Relaxed structures: Im-3m Nb(100) on Pm-3m LaAlO3(100)

5 cells of Nb(100) on 4 of LaAlO3(100), with [012] along [010]; the film is strained by +2.5% and +2.5% in the plane and −2.7% along its normal. The learned potential PET-MAD placed the film on the substrate, for up to three pairs of terminations. DFT then relaxed up to 6 Å on each side of the interface, with the rest of the substrate held and the rest of the film rigid, and the same atoms of each slab alone.

The interface (Al20La20Nb35O60), relaxed in r2SCAN+rVV10:
135
Lattice="7.5497 0 0 0 7.5497 0 0 0 43.2" pbc="T T F"
O 0.111 2.016 7.235
O 3.663 2.019 7.234
O 0.109 5.532 7.235
O 3.662 5.53 7.234
O 5.662 7.549 7.246
Al 5.663 1.917 7.288
O 5.663 3.774 7.335
Al 5.663 5.633 7.289
Al 1.887 1.713 7.394
Al 1.886 5.838 7.395
O 1.888 0 7.524
La 3.849 0.001 9.115
La 7.475 0.002 9.115
O 5.661 1.831 9.131
O 1.887 2.134 9.138
La 3.841 3.777 9.109
La 7.483 3.776 9.11
O 1.887 5.41 9.137
O 5.661 5.715 9.131
O 1.886 7.548 10.904
Al 1.888 1.913 11.021
O 3.782 1.868 11.019
Al 5.662 1.879 11.04
O 7.543 1.874 11.019
O 5.661 3.774 10.989
Al 1.888 5.634 11.021
O 3.781 5.678 11.019
Al 5.662 5.668 11.039
O 7.543 5.672 11.019
O 5.666 7.549 11.049
O 1.892 3.774 11.155
La 0 0 12.902
La 3.775 0 12.902
O 1.887 1.887 12.902
O 5.662 1.887 12.902
La 0 3.775 12.902
La 3.775 3.775 12.902
O 1.887 5.662 12.902
O 5.662 5.662 12.902
O 1.887 0 14.789
O 5.662 0 14.789
O 0 1.887 14.789
Al 1.887 1.887 14.789
O 3.775 1.887 14.789
Al 5.662 1.887 14.789
O 1.887 3.775 14.789
O 5.662 3.775 14.789
O 0 5.662 14.789
Al 1.887 5.662 14.789
O 3.775 5.662 14.789
Al 5.662 5.662 14.789
La 0 0 16.677
La 3.775 0 16.677
O 1.887 1.887 16.677
O 5.662 1.887 16.677
La 0 3.775 16.677
La 3.775 3.775 16.677
O 1.887 5.662 16.677
O 5.662 5.662 16.677
O 1.887 0 18.564
O 5.662 0 18.564
O 0 1.887 18.564
Al 1.887 1.887 18.564
O 3.775 1.887 18.564
Al 5.662 1.887 18.564
O 1.887 3.775 18.564
O 5.662 3.775 18.564
O 0 5.662 18.564
Al 1.887 5.662 18.564
O 3.775 5.662 18.564
Al 5.662 5.662 18.564
La 3.779 0 20.441
La 0 3.776 20.441
O 1.876 1.924 20.456
O 5.663 1.898 20.458
La 3.775 3.775 20.463
O 1.872 5.609 20.456
O 5.688 5.666 20.46
La 7.544 7.548 20.46
O 1.885 7.536 22.237
O 5.671 0.013 22.329
Al 1.877 1.867 22.343
O 3.768 1.895 22.327
Al 1.903 5.66 22.349
O 3.785 5.659 22.302
Al 5.653 1.902 22.357
O 7.537 1.888 22.36
O 1.889 3.761 22.42
O 5.662 3.788 22.362
O 0.011 5.661 22.388
Al 5.662 5.671 22.363
La 3.775 0.021 24.12
La 7.532 3.774 24.168
La 0.033 7.538 24.24
O 1.86 1.696 24.257
O 5.615 1.929 24.314
La 3.719 3.776 24.28
O 1.98 5.739 24.281
O 5.648 5.729 24.309
O 1.8 3.647 26.036
Nb 1.829 1.362 26.477
Nb 5.147 2.075 26.47
Nb 2.506 5.677 26.479
Nb 5.748 6.333 26.458
Nb 7.537 3.965 27.139
Nb 3.855 0.172 27.965
Nb 0.718 6.365 28.147
Nb 6.967 1.49 28.152
Nb 2.493 3.242 28.154
Nb 5.119 4.593 28.184
Nb 3.028 5.502 29.742
Nb 1.649 0.969 29.753
Nb 4.649 2.385 29.778
Nb 6.06 6.92 29.753
Nb 0.076 3.948 29.908
Nb 3.851 0.18 31.322
Nb 6.87 1.69 31.322
Nb 2.341 3.2 31.322
Nb 5.361 4.71 31.322
Nb 0.831 6.219 31.322
Nb 1.588 0.936 32.942
Nb 4.608 2.446 32.942
Nb 0.078 3.956 32.942
Nb 3.098 5.466 32.942
Nb 6.118 6.976 32.942
Nb 3.85 0.178 34.58
Nb 6.87 1.688 34.58
Nb 2.34 3.198 34.58
Nb 5.36 4.708 34.58
Nb 0.83 6.218 34.58
Nb 1.583 0.929 35.982
Nb 4.603 2.439 35.982
Nb 0.073 3.949 35.982
Nb 3.093 5.458 35.982
Nb 6.113 6.968 35.982

The strained slab of Im-3m Nb(100) alone (Nb35), relaxed in r2SCAN+rVV10:
35
Lattice="7.5497 0 0 0 7.5497 0 0 0 22.4" pbc="T T F"
Nb 1.574 0.91 6.607
Nb 4.594 2.42 6.607
Nb 0.064 3.93 6.607
Nb 3.084 5.44 6.607
Nb 6.104 6.95 6.607
Nb 3.839 0.156 7.981
Nb 6.859 1.666 7.981
Nb 2.329 3.176 7.981
Nb 5.349 4.686 7.981
Nb 0.819 6.196 7.981
Nb 1.574 0.912 9.607
Nb 4.594 2.422 9.607
Nb 0.065 3.932 9.607
Nb 3.084 5.441 9.607
Nb 6.104 6.951 9.607
Nb 3.841 0.158 11.196
Nb 6.861 1.668 11.196
Nb 2.331 3.178 11.196
Nb 5.351 4.688 11.196
Nb 0.821 6.197 11.196
Nb 1.578 0.914 12.816
Nb 4.598 2.424 12.816
Nb 0.068 3.934 12.816
Nb 3.088 5.444 12.816
Nb 6.108 6.954 12.816
Nb 3.84 0.157 14.454
Nb 6.86 1.667 14.454
Nb 2.33 3.176 14.454
Nb 5.35 4.686 14.454
Nb 0.82 6.196 14.454
Nb 1.573 0.907 15.856
Nb 4.593 2.417 15.856
Nb 0.064 3.927 15.856
Nb 3.083 5.437 15.856
Nb 6.103 6.947 15.856

The interface (Al20La20Nb35O60), relaxed in r2SCAN+rVV10:
135
Lattice="7.5497 0 0 0 7.5497 0 0 0 43.2" pbc="T T F"
O 5.663 3.775 6.688
O 1.887 1.883 7.993
La 3.934 3.773 7.981
La 7.397 3.777 7.979
O 1.878 5.673 7.994
O 5.656 1.515 8.142
O 5.662 6.032 8.143
La 3.807 -0.001 8.261
La 7.521 7.549 8.262
O 5.663 3.773 9.773
Al 1.887 1.929 9.925
Al 1.886 5.62 9.925
O 1.889 0 9.96
O 0 1.873 9.975
O 3.774 1.874 9.978
Al 5.662 1.863 10.004
O 0 5.674 9.979
O 3.774 5.673 9.975
Al 5.662 5.685 10.004
O 1.887 3.775 10.059
O 5.662 7.548 10.265
La 0.033 0.003 11.897
La 3.739 0.002 11.896
O 1.886 1.855 11.873
O 5.664 2.01 11.875
La 0.015 3.777 11.866
La 3.756 3.777 11.865
O 5.661 5.537 11.875
O 1.888 5.694 11.874
O 1.887 0 13.762
O 5.662 0 13.762
O 0 1.887 13.762
Al 1.887 1.887 13.762
O 3.775 1.887 13.762
Al 5.662 1.887 13.762
O 1.887 3.775 13.762
O 5.662 3.775 13.762
O 0 5.662 13.762
Al 1.887 5.662 13.762
O 3.775 5.662 13.762
Al 5.662 5.662 13.762
La 0 0 15.649
La 3.775 0 15.649
O 1.887 1.887 15.649
O 5.662 1.887 15.649
La 0 3.775 15.649
La 3.775 3.775 15.649
O 1.887 5.662 15.649
O 5.662 5.662 15.649
O 1.887 0 17.537
O 5.662 0 17.537
O 0 1.887 17.537
Al 1.887 1.887 17.537
O 3.775 1.887 17.537
Al 5.662 1.887 17.537
O 1.887 3.775 17.537
O 5.662 3.775 17.537
O 0 5.662 17.537
Al 1.887 5.662 17.537
O 3.775 5.662 17.537
Al 5.662 5.662 17.537
La 0 0 19.424
La 3.775 0 19.424
O 1.887 1.887 19.424
O 5.662 1.887 19.424
La 0 3.775 19.424
La 3.775 3.775 19.424
O 1.887 5.662 19.424
O 5.662 5.662 19.424
O 1.974 0.004 21.258
O 0.004 1.792 21.324
Al 1.911 1.871 21.305
Al 5.654 1.89 21.322
O 3.786 1.971 21.302
O 1.817 3.781 21.349
O 5.75 3.767 21.261
O 3.769 5.581 21.323
Al 5.646 5.646 21.322
Al 1.892 5.687 21.308
O 7.538 5.755 21.313
O 5.576 7.541 21.408
La 0.022 3.776 23.138
La 0.034 0.014 23.192
O 1.941 1.8 23.189
La 3.751 3.769 23.231
O 5.619 5.504 23.247
O 1.837 5.802 23.201
O 5.668 1.971 23.252
La 3.753 7.544 23.302
O 1.97 3.821 24.886
O 0.047 2.141 24.987
O 1.702 0.033 25.148
O 3.821 1.848 25.078
Al 5.803 1.768 25.096
Al 1.925 2.001 25.058
O 7.459 5.325 25.055
Al 5.638 5.622 25.097
Al 1.743 5.661 25.074
O 3.753 5.711 25.055
O 5.86 7.483 25.064
Nb 7.461 3.603 26.762
Nb 3.438 5.201 27.148
Nb 4.258 2.357 27.152
Nb 1.477 0.387 27.254
Nb 6.137 7.121 27.283
Nb 2.166 2.915 28.559
Nb 5.466 4.585 28.566
Nb 0.903 5.853 28.594
Nb 6.761 1.597 28.663
Nb 3.829 7.516 28.701
Nb 0.057 3.738 30.174
Nb 1.565 0.68 30.279
Nb 4.533 2.258 30.277
Nb 3.137 5.231 30.25
Nb 6.138 6.79 30.282
Nb 6.874 1.478 31.817
Nb 2.344 2.988 31.817
Nb 5.364 4.498 31.817
Nb 0.834 6.008 31.817
Nb 3.854 7.518 31.817
Nb 1.591 0.725 33.437
Nb 4.611 2.235 33.437
Nb 0.081 3.744 33.437
Nb 3.101 5.254 33.437
Nb 6.121 6.764 33.437
Nb 6.873 1.477 35.075
Nb 2.343 2.987 35.075
Nb 5.363 4.497 35.075
Nb 0.833 6.006 35.075
Nb 3.853 7.516 35.075
Nb 1.587 0.717 36.477
Nb 4.607 2.227 36.477
Nb 0.077 3.737 36.477
Nb 3.097 5.247 36.477
Nb 6.117 6.757 36.477

The interface (Al20La20Nb35O60), relaxed in r2SCAN+rVV10:
135
Lattice="7.5497 0 0 0 7.5497 0 0 0 44.8" pbc="T T F"
O 5.934 1.886 7.184
O 5.935 5.662 7.184
La 7.214 0.001 7.395
La 7.213 3.775 7.395
O 1.81 0 8.875
O 1.813 3.774 8.877
O 0.097 1.887 9.03
Al 5.506 1.888 9.027
O 0.097 5.66 9.029
Al 5.505 5.664 9.027
O 5.719 0 9.168
Al 1.943 1.887 9.213
O 5.716 3.775 9.167
Al 1.943 5.662 9.213
O 3.734 1.888 9.269
O 3.733 5.665 9.267
La 3.81 0.002 10.959
La 7.515 0.005 10.993
O 1.842 1.884 11.014
O 5.708 1.887 10.98
La 3.811 3.779 10.957
La 7.513 3.778 10.993
O 1.843 5.661 11.014
O 5.706 5.66 10.98
O 1.887 0 12.879
O 5.662 0 12.879
O 0 1.887 12.879
Al 1.887 1.887 12.879
O 3.775 1.887 12.879
Al 5.662 1.887 12.879
O 1.887 3.775 12.879
O 5.662 3.775 12.879
O 0 5.662 12.879
Al 1.887 5.662 12.879
O 3.775 5.662 12.879
Al 5.662 5.662 12.879
La 0 0 14.766
La 3.775 0 14.766
O 1.887 1.887 14.766
O 5.662 1.887 14.766
La 0 3.775 14.766
La 3.775 3.775 14.766
O 1.887 5.662 14.766
O 5.662 5.662 14.766
O 1.887 0 16.653
O 5.662 0 16.653
O 0 1.887 16.653
Al 1.887 1.887 16.653
O 3.775 1.887 16.653
Al 5.662 1.887 16.653
O 1.887 3.775 16.653
O 5.662 3.775 16.653
O 0 5.662 16.653
Al 1.887 5.662 16.653
O 3.775 5.662 16.653
Al 5.662 5.662 16.653
La 0 0 18.541
La 3.775 0 18.541
O 1.887 1.887 18.541
O 5.662 1.887 18.541
La 0 3.775 18.541
La 3.775 3.775 18.541
O 1.887 5.662 18.541
O 5.662 5.662 18.541
O 1.898 0 20.439
O 5.652 0.001 20.425
Al 1.886 1.885 20.434
O 3.77 1.9 20.409
Al 5.667 1.888 20.42
O 5.678 3.775 20.419
O 3.768 5.649 20.393
Al 1.887 5.663 20.434
Al 5.663 5.663 20.422
O 0.007 1.875 20.451
O 1.875 3.774 20.45
O 0.005 5.674 20.465
La 3.748 0.001 22.292
O 5.604 1.895 22.297
La 3.745 3.774 22.285
O 1.975 5.671 22.348
O 5.565 5.658 22.295
La 0.039 0.005 22.367
O 1.957 1.875 22.353
La 0.03 3.77 22.361
O 7.515 5.658 24.015
Al 5.735 1.883 24.096
O 7.523 1.892 24.074
Al 5.729 5.673 24.092
O 1.978 3.77 24.154
O 1.953 7.548 24.188
Al 1.756 1.899 24.298
O 5.61 3.782 24.316
Al 1.739 5.647 24.276
O 5.608 7.548 24.303
O 3.882 1.879 24.366
O 3.859 5.668 24.377
La 3.617 0.002 25.89
La 3.692 3.806 25.887
O 2.079 1.902 26.209
O 1.912 5.585 26.184
Nb 1.248 5.276 28.018
Nb 2.175 2.076 28.203
Nb 5.967 3.902 28.29
Nb 6.946 0.769 28.356
Nb 4.224 6.539 28.618
Nb 4.773 1.504 29.671
Nb 3.317 4.372 29.702
Nb 1.758 7.438 29.726
Nb 0.251 2.986 29.819
Nb 6.444 5.983 29.837
Nb 2.551 2.142 31.343
Nb 7.032 0.674 31.42
Nb 5.554 3.675 31.39
Nb 1.067 5.228 31.375
Nb 4.057 6.695 31.439
Nb 4.798 1.405 32.959
Nb 0.268 2.914 32.959
Nb 3.288 4.424 32.959
Nb 6.308 5.934 32.959
Nb 1.778 7.444 32.959
Nb 7.064 0.651 34.579
Nb 2.535 2.161 34.579
Nb 5.555 3.671 34.579
Nb 1.025 5.181 34.579
Nb 4.045 6.691 34.579
Nb 4.797 1.403 36.217
Nb 0.267 2.913 36.217
Nb 3.287 4.423 36.217
Nb 6.307 5.933 36.217
Nb 1.777 7.443 36.217
Nb 7.06 0.643 37.619
Nb 2.53 2.154 37.619
Nb 5.55 3.663 37.619
Nb 1.02 5.173 37.619
Nb 4.04 6.683 37.619
